Relaxed structures from a DFT study of C on As's site at the As core of the 90° Shockley partial in GaAs (F-43m)

They can include metastable forms and reference structures, such as a clean host or a free molecule. Learned potentials proposed many of the starting structures, and made any amorphous part.

The defect in the dipole's cell (As287CGa288, charge +1), relaxed in r2SCAN:
576
Lattice="19.6274 -19.6999 0.0151 21.968 19.6999 -0.0305 0 0 16.0337" pbc="T T T"
Ga 22.72 -15.985 0.008
As 22.624 -13.53 0.006
Ga 17.993 -12.71 0.008
As 10.98 -10.259 0.017
As 17.967 -10.25 0.007
As 24.889 -10.219 0.001
Ga 20.286 -9.431 0.005
As 20.324 -6.972 0.006
As 27.235 -6.954 0.002
Ga 8.6 -6.13 0.014
Ga 15.702 -6.145 0.001
Ga 22.643 -6.148 0.004
Ga 29.545 -6.126 0.02
As 36.216 -3.789 0
As 8.507 -3.665 0.016
As 15.827 -3.685 -0.001
As 22.765 -3.689 0.002
As 29.674 -3.659 0.014
Ga 3.809 -2.874 0.009
Ga 18.189 -2.87 0.004
Ga 25.088 -2.861 -0.004
As 18.527 -0.423 0.003
Ga 1.097 0.42 0.008
As 35.45 2.816 -0.003
As 21.145 2.874 -0.004
As 14.353 3.004 -0.003
Ga 23.481 3.707 -0.007
Ga 37.75 3.705 -0.018
Ga 16.644 3.758 -0.002
As 30.603 6.096 0.03
As 16.709 6.192 0.008
As 23.586 6.163 -0.004
Ga 32.936 6.949 -0.007
Ga 19.007 6.996 -0.001
Ga 25.919 6.971 -0.001
As 12.132 9.419 -0.008
As 19.023 9.442 0.004
As 25.951 9.434 -0.004
Ga 14.428 10.221 0.031
Ga 28.279 10.247 0.008
Ga 21.322 10.266 -0.007
As 21.28 12.721 -0.011
As 28.25 12.718 -0.008
Ga 16.684 13.476 -0.002
Ga 23.584 13.54 -0.015
As 23.471 15.998 -0.025
Ga 18.835 16.795 -0.016
As 3.454 -0.418 0.06
Ga 7.892 0.425 0.068
Ga 30.613 3.61 0.079
As 14.4 12.657 0.077
Ga 13.9 0.62 0.247
Ga 31.962 -2.644 0.304
C 32.495 -0.67 0.717
Ga 11.624 0.619 1.33
As 34.419 -0.627 1.589
Ga 12.176 -6.065 1.946
As 12.235 -3.576 1.861
As 28.882 -0.489 1.903
Ga 24.339 0.425 1.932
As 10.965 2.937 1.903
As 16.98 -16.82 2.003
Ga 19.279 -15.983 2.01
As 19.166 -13.532 2.008
As 26.041 -13.498 1.99
Ga 14.465 -12.75 2.011
Ga 21.469 -12.708 2.007
As 14.466 -10.265 2.007
As 21.439 -10.254 2.006
As 28.306 -10.249 1.993
Ga 30.613 -9.492 2.002
Ga 9.817 -9.404 2.027
Ga 16.798 -9.436 2.013
Ga 23.742 -9.425 2.007
As 30.6 -7.068 2.007
As 16.841 -6.966 2.019
As 23.775 -6.975 2.005
As 9.829 -6.908 2.014
Ga 19.178 -6.152 2.013
Ga 26.083 -6.165 1.999
As 5.022 -3.678 2.022
As 19.307 -3.69 2.019
As 26.182 -3.714 1.994
Ga 35.044 -2.99 1.988
Ga 21.648 -2.857 2.004
Ga 28.492 -2.931 1.986
Ga 14.674 -2.822 1.983
As 21.977 -0.409 1.985
Ga 17.49 0.43 2.025
Ga 39.252 0.425 1.966
As 4.234 2.876 1.998
As 17.716 2.881 2.006
As 24.643 2.872 1.985
Ga 34.139 3.57 1.981
Ga 20.027 3.705 2.003
Ga 27.022 3.662 1.986
Ga 6.485 3.766 1.962
Ga 13.212 3.828 1.978
As 27.092 6.133 1.997
As 34.101 6.071 1.984
As 13.268 6.244 2.007
As 20.13 6.159 2.004
Ga 29.445 6.925 2.041
Ga 8.699 7.022 1.95
Ga 15.575 6.995 2.014
Ga 22.441 6.987 2.001
As 15.578 9.429 2.03
As 22.474 9.446 2
As 29.466 9.417 2.014
Ga 17.871 10.246 2.01
Ga 24.79 10.265 2
As 17.829 12.692 2.009
As 24.761 12.728 1.993
Ga 20.114 13.526 1.995
Ga 27.08 13.556 1.998
As 20.002 15.979 1.983
Ga 22.281 16.813 1.977
As 21.955 19.271 1.975
Ga 32.871 -6.26 2.102
Ga 7.342 -2.81 2.059
As 15.183 -0.402 2.066
Ga 31.268 0.213 2.054
Ga 4.629 0.43 2.055
As 31.744 2.687 2.088
As 32.81 -3.834 2.236
As 7.021 -0.353 2.198
As 11.757 -0.367 3.668
Ga 35.557 0.376 3.769
Ga 11.171 -2.768 3.918
As 38.01 -0.428 3.882
Ga 27.727 0.393 3.862
Ga 9.855 3.816 3.935
As 9.844 6.243 3.949
As 20.434 -16.823 4.013
Ga 22.721 -15.985 4.016
As 15.667 -13.555 4.009
As 22.613 -13.538 4.012
Ga 17.988 -12.723 4.01
Ga 24.903 -12.712 4.009
As 10.981 -10.276 4.023
As 17.969 -10.262 4.011
As 24.864 -10.269 4.009
Ga 27.16 -9.467 4.002
Ga 13.302 -9.399 4.003
Ga 20.288 -9.439 4.01
As 20.331 -6.98 4.01
As 27.162 -7.037 4.007
As 13.324 -6.906 3.984
Ga 29.471 -6.317 4.015
Ga 15.68 -6.116 4.02
Ga 22.647 -6.149 4.007
Ga 8.672 -6.023 4.025
As 29.47 -3.909 3.996
As 22.773 -3.693 4.002
As 36.211 -3.739 4.003
As 15.777 -3.645 4.031
As 8.692 -3.509 4.028
Ga 3.784 -2.887 4.016
Ga 18.162 -2.85 4.018
Ga 25.095 -2.869 3.993
As 3.444 -0.429 4.014
As 25.401 -0.421 3.952
Ga 1.115 0.424 3.989
Ga 20.877 0.425 4.018
As 28.167 2.818 4.007
As 35.393 2.837 3.967
As 14.29 2.886 3.966
As 21.158 2.875 4.003
As 7.571 2.995 3.987
Ga 16.589 3.7 4.006
Ga 23.497 3.702 3.993
Ga 37.732 3.682 3.965
As 16.682 6.151 4.016
As 23.599 6.163 4
Ga 32.939 6.926 3.998
Ga 12.136 7.032 4.007
Ga 18.986 6.969 4.007
Ga 25.933 6.978 3.999
As 19.012 9.419 4.008
As 12.126 9.456 4.011
As 25.972 9.451 3.999
Ga 14.434 10.222 4.036
Ga 21.311 10.252 4.004
Ga 28.305 10.284 4.008
As 21.271 12.708 3.999
As 28.306 12.773 3.997
Ga 16.673 13.509 4.006
Ga 23.573 13.529 3.994
As 23.454 15.985 3.984
Ga 18.83 16.831 3.967
As 18.514 -0.404 4.067
Ga 14.06 0.422 4.059
Ga 30.603 3.527 4.095
As 30.612 6.04 4.052
As 14.407 12.651 4.069
Ga 31.679 -3.023 4.266
Ga 8.047 0.609 4.262
As 31.203 -0.616 4.652
Ga 10.316 0.612 5.35
As 28.919 -0.618 5.732
As 34.78 -0.485 5.905
Ga 39.207 0.415 5.899
As 10.942 2.932 5.916
As 21.951 19.283 5.949
As 16.948 -16.827 6.005
Ga 19.259 -15.997 6.013
As 19.154 -13.541 6.018
As 26.04 -13.499 6.025
Ga 14.501 -12.713 6.013
Ga 21.46 -12.719 6.018
As 21.43 -10.264 6.018
As 28.307 -10.253 6.006
As 14.483 -10.242 6.004
Ga 30.609 -9.473 6.035
Ga 9.819 -9.412 6.026
Ga 16.813 -9.428 6.013
Ga 23.732 -9.437 6.012
As 16.855 -6.965 6.009
As 23.76 -6.988 6.015
As 30.602 -7.047 6.043
As 9.828 -6.915 6.026
Ga 19.19 -6.151 6.012
Ga 26.067 -6.193 6.012
Ga 12.173 -6.067 6.008
As 5 -3.705 6.013
As 19.321 -3.693 6.009
As 26.143 -3.747 6.011
As 12.226 -3.572 6.004
Ga 28.447 -3.013 5.979
Ga 21.663 -2.861 6.008
Ga 35.071 -2.944 6.012
Ga 7.311 -2.833 6.013
As 22.004 -0.415 6.009
Ga 4.474 0.432 6.039
Ga 24.344 0.431 5.98
As 4.229 2.885 6.007
As 17.699 2.873 6.014
As 24.634 2.878 6.002
Ga 13.234 3.734 5.976
Ga 20.022 3.694 6.005
Ga 26.998 3.682 5.99
Ga 34.224 3.666 6.02
Ga 6.494 3.766 6.019
As 27.087 6.145 6.007
As 34.151 6.135 6.002
As 13.255 6.178 5.996
As 20.126 6.152 6.01
Ga 29.439 6.933 6.031
Ga 8.704 7.013 5.97
Ga 15.555 6.978 6.019
Ga 22.441 6.977 6.004
As 15.568 9.419 6.038
As 22.471 9.436 6.006
As 29.464 9.421 6.014
Ga 17.865 10.235 6.008
Ga 24.789 10.251 6.003
As 17.828 12.681 5.999
As 24.753 12.714 5.997
Ga 20.108 13.534 5.996
Ga 27.071 13.534 5.996
As 19.992 15.992 5.977
Ga 22.276 16.824 5.982
Ga 32.899 -6.283 6.101
Ga 14.639 -2.793 6.057
As 6.772 -0.412 6.097
Ga 17.336 0.43 6.069
As 31.906 2.787 6.149
As 32.863 -3.859 6.193
As 14.935 -0.339 6.196
Ga 32.538 0.392 6.427
As 10.186 -0.397 7.674
Ga 10.825 -2.795 7.918
As 25.537 -0.422 7.934
Ga 27.953 0.403 7.887
Ga 35.928 0.391 7.863
Ga 9.869 3.783 7.934
As 20.423 -16.825 8.02
Ga 22.714 -15.99 8.024
As 15.675 -13.535 8.023
As 22.617 -13.536 8.022
Ga 17.994 -12.711 8.025
Ga 24.899 -12.673 8.017
As 10.982 -10.265 8.035
As 17.968 -10.249 8.023
As 24.877 -10.232 8.018
Ga 13.313 -9.426 8.013
Ga 20.287 -9.431 8.022
Ga 27.181 -9.429 8.01
As 20.326 -6.971 8.023
As 27.203 -6.985 8.02
As 13.354 -6.948 7.991
Ga 29.507 -6.191 8.04
Ga 8.599 -6.133 8.031
Ga 15.703 -6.145 8.017
Ga 22.646 -6.148 8.02
As 36.222 -3.794 8.001
As 8.506 -3.667 8.033
As 15.83 -3.685 8.015
As 22.773 -3.688 8.018
As 29.563 -3.737 8.035
Ga 3.806 -2.874 8.025
Ga 18.193 -2.869 8.019
Ga 25.099 -2.86 8.011
As 18.534 -0.423 8.016
As 38.224 -0.44 7.958
Ga 1.087 0.418 8.019
Ga 20.867 0.425 7.995
As 28.199 2.846 7.981
As 35.44 2.822 8.011
As 7.622 2.891 8.001
As 21.15 2.873 8.011
As 14.352 3.005 8.013
Ga 23.488 3.704 8.005
Ga 37.747 3.707 7.998
Ga 16.643 3.763 8.015
As 30.61 6.085 8.046
As 9.837 6.213 7.968
As 16.706 6.198 8.025
As 23.59 6.16 8.011
Ga 32.943 6.942 8.011
Ga 12.137 6.992 7.999
Ga 19.005 6.999 8.013
Ga 25.924 6.966 8.013
As 12.131 9.419 8.01
As 19.02 9.445 8.016
As 25.953 9.429 8.012
Ga 28.283 10.236 8.022
Ga 21.319 10.268 8.008
As 21.276 12.724 8.002
As 28.252 12.709 8.007
Ga 16.685 13.467 8.006
Ga 23.58 13.541 8
As 23.467 16 7.988
Ga 18.842 16.796 7.993
As 3.447 -0.419 8.075
Ga 7.89 0.424 8.085
Ga 30.601 3.597 8.105
Ga 14.429 10.216 8.051
As 14.4 12.65 8.097
Ga 31.875 -3.016 8.255
Ga 13.899 0.621 8.264
As 32.424 -0.627 8.745
Ga 11.624 0.619 9.347
As 34.723 -0.623 9.739
As 12.236 -3.577 9.877
Ga 24.342 0.424 9.941
As 10.965 2.938 9.921
As 16.973 -16.818 10.024
Ga 19.276 -15.985 10.028
As 19.164 -13.533 10.027
As 26.04 -13.5 10.007
Ga 14.467 -12.751 10.031
Ga 21.468 -12.71 10.025
As 14.466 -10.267 10.025
As 21.437 -10.256 10.024
As 28.306 -10.251 10.011
Ga 30.615 -9.494 10.024
Ga 9.819 -9.409 10.044
Ga 16.799 -9.437 10.03
Ga 23.739 -9.428 10.026
As 30.606 -7.071 10.032
As 16.842 -6.966 10.035
As 23.771 -6.977 10.025
As 9.829 -6.911 10.031
Ga 19.179 -6.153 10.029
Ga 26.078 -6.169 10.023
Ga 12.176 -6.067 9.963
As 5.02 -3.679 10.037
As 19.309 -3.691 10.034
As 26.175 -3.714 10.02
Ga 35.097 -3.041 10.024
Ga 21.651 -2.858 10.019
Ga 28.484 -2.935 10.047
Ga 14.675 -2.822 9.998
As 28.822 -0.48 9.981
As 21.979 -0.41 9.996
Ga 17.492 0.43 10.037
Ga 39.256 0.429 9.989
As 4.231 2.875 10.014
As 17.717 2.882 10.019
As 24.646 2.871 10.002
Ga 34.153 3.562 10.025
Ga 20.029 3.706 10.016
Ga 27.026 3.66 10.014
Ga 6.484 3.764 9.979
Ga 13.212 3.829 9.995
As 27.094 6.13 10.015
As 34.101 6.065 10.01
As 13.267 6.245 10.025
As 20.13 6.16 10.017
Ga 8.699 7.02 9.969
Ga 15.574 6.998 10.034
Ga 22.442 6.987 10.015
As 22.473 9.446 10.014
As 29.468 9.409 10.032
Ga 17.871 10.244 10.025
Ga 24.79 10.264 10.014
As 17.829 12.689 10.023
As 24.759 12.728 10.008
Ga 20.114 13.525 10.012
Ga 27.079 13.554 10.012
As 20.002 15.98 9.998
Ga 22.281 16.813 9.994
As 21.956 19.271 9.996
Ga 32.891 -6.286 10.147
Ga 7.34 -2.81 10.075
As 15.185 -0.402 10.08
Ga 4.622 0.429 10.072
Ga 29.449 6.913 10.063
As 15.575 9.433 10.055
As 7.015 -0.353 10.215
As 31.718 2.758 10.171
As 32.844 -3.86 10.291
Ga 31.071 0.377 10.534
As 11.759 -0.367 11.684
Ga 11.171 -2.768 11.933
As 38.045 -0.431 11.931
Ga 27.65 0.402 11.918
Ga 35.638 0.407 11.9
As 20.434 -16.823 12.031
Ga 22.721 -15.986 12.032
As 15.67 -13.55 12.03
As 22.614 -13.538 12.03
Ga 17.99 -12.721 12.03
Ga 24.903 -12.712 12.026
As 10.981 -10.277 12.042
As 17.969 -10.261 12.03
As 24.865 -10.268 12.027
Ga 27.161 -9.467 12.019
Ga 13.301 -9.401 12.022
Ga 20.287 -9.439 12.029
As 20.328 -6.981 12.029
As 27.163 -7.036 12.028
As 13.323 -6.907 12.001
Ga 29.473 -6.317 12.037
Ga 22.644 -6.151 12.027
Ga 15.68 -6.117 12.036
Ga 8.671 -6.023 12.04
As 29.472 -3.908 12.04
As 36.236 -3.771 12.044
As 22.765 -3.696 12.024
As 15.777 -3.646 12.046
As 8.692 -3.508 12.043
Ga 3.783 -2.887 12.033
Ga 18.161 -2.851 12.033
Ga 25.085 -2.876 12.022
As 3.44 -0.429 12.035
As 25.348 -0.423 11.987
Ga 1.11 0.423 12.015
Ga 20.873 0.426 12.029
As 28.158 2.821 12.045
As 14.291 2.886 11.982
As 21.156 2.875 12.017
As 35.403 2.851 12.018
As 7.571 2.995 12.004
Ga 16.59 3.699 12.021
Ga 23.495 3.702 12.009
Ga 37.74 3.691 11.994
Ga 9.855 3.817 11.953
As 9.844 6.244 11.967
As 16.683 6.15 12.033
As 23.598 6.164 12.014
Ga 32.938 6.924 12.027
Ga 12.137 7.032 12.026
Ga 18.987 6.969 12.023
Ga 25.932 6.979 12.017
As 19.012 9.419 12.025
As 12.127 9.456 12.033
As 25.971 9.451 12.014
Ga 21.311 10.252 12.02
Ga 28.304 10.286 12.023
As 21.271 12.708 12.016
As 28.306 12.774 12.011
Ga 16.685 13.484 12.035
Ga 23.573 13.529 12.01
As 23.452 15.986 12.002
Ga 18.843 16.82 11.995
As 18.512 -0.405 12.08
Ga 14.063 0.421 12.074
As 30.604 6.058 12.101
Ga 14.434 10.223 12.069
As 14.41 12.654 12.124
Ga 30.599 3.553 12.201
Ga 31.676 -3.013 12.315
Ga 8.047 0.609 12.278
As 31.183 -0.619 12.905
Ga 10.317 0.612 13.364
As 28.84 -0.624 13.778
As 34.733 -0.506 13.945
As 10.943 2.931 13.932
As 16.955 -16.829 14.03
Ga 19.264 -15.996 14.033
As 19.156 -13.541 14.037
As 26.043 -13.495 14.042
Ga 14.491 -12.722 14.034
Ga 21.462 -12.719 14.036
As 21.431 -10.264 14.036
As 14.478 -10.248 14.022
As 28.313 -10.244 14.024
Ga 9.817 -9.407 14.043
Ga 16.809 -9.431 14.031
Ga 23.732 -9.437 14.03
As 16.851 -6.968 14.027
As 23.759 -6.99 14.033
As 9.828 -6.911 14.042
Ga 19.185 -6.153 14.03
Ga 26.065 -6.195 14.036
Ga 12.173 -6.065 14.024
As 26.137 -3.753 14.036
As 5.001 -3.704 14.029
As 19.313 -3.694 14.027
As 12.227 -3.571 14.02
Ga 28.442 -3.026 14.037
Ga 21.653 -2.863 14.028
Ga 35.082 -2.95 14.032
Ga 7.312 -2.832 14.029
As 21.978 -0.415 14.031
Ga 24.306 0.438 14.013
Ga 39.207 0.412 13.953
As 4.231 2.887 14.023
As 17.699 2.872 14.03
As 24.623 2.882 14.023
Ga 13.234 3.732 13.992
Ga 20.022 3.694 14.021
Ga 26.987 3.688 14.023
Ga 6.496 3.768 14.035
As 34.14 6.118 14.027
As 13.257 6.175 14.014
As 20.126 6.151 14.026
As 27.081 6.152 14.028
Ga 8.707 7.02 13.988
Ga 15.557 6.973 14.038
Ga 22.441 6.977 14.02
As 22.471 9.436 14.022
As 29.458 9.438 14.035
Ga 17.87 10.23 14.031
Ga 24.788 10.253 14.019
As 17.835 12.673 14.03
As 24.753 12.715 14.013
Ga 20.113 13.531 14.018
Ga 27.071 13.535 14.011
As 19.997 15.989 14.006
Ga 22.279 16.823 14.005
As 21.951 19.282 13.982
Ga 30.614 -9.461 14.054
As 30.612 -7.033 14.063
Ga 32.892 -6.219 14.144
Ga 14.64 -2.793 14.073
As 6.773 -0.411 14.114
Ga 4.476 0.433 14.057
Ga 17.337 0.429 14.084
Ga 34.196 3.642 14.067
Ga 29.427 6.957 14.064
As 15.573 9.412 14.061
As 14.936 -0.34 14.212
As 31.912 2.682 14.232
As 32.85 -3.781 14.28
Ga 32.533 0.23 14.865
As 10.188 -0.396 15.689
Ga 10.826 -2.794 15.935
Ga 27.909 0.401 15.907
Ga 35.861 0.364 15.904
Ga 9.87 3.784 15.95
As 20.431 -16.822 16.038
As 15.675 -13.536 16.041
Ga 24.906 -12.663 16.034
Ga 13.311 -9.424 16.03
Ga 27.195 -9.405 16.027
As 13.353 -6.947 16.008
As 25.506 -0.42 15.954
As 38.178 -0.445 15.996
Ga 20.857 0.427 16.021
As 28.197 2.847 15.999
As 7.623 2.893 16.018
As 9.838 6.214 15.985
Ga 12.138 6.992 16.015
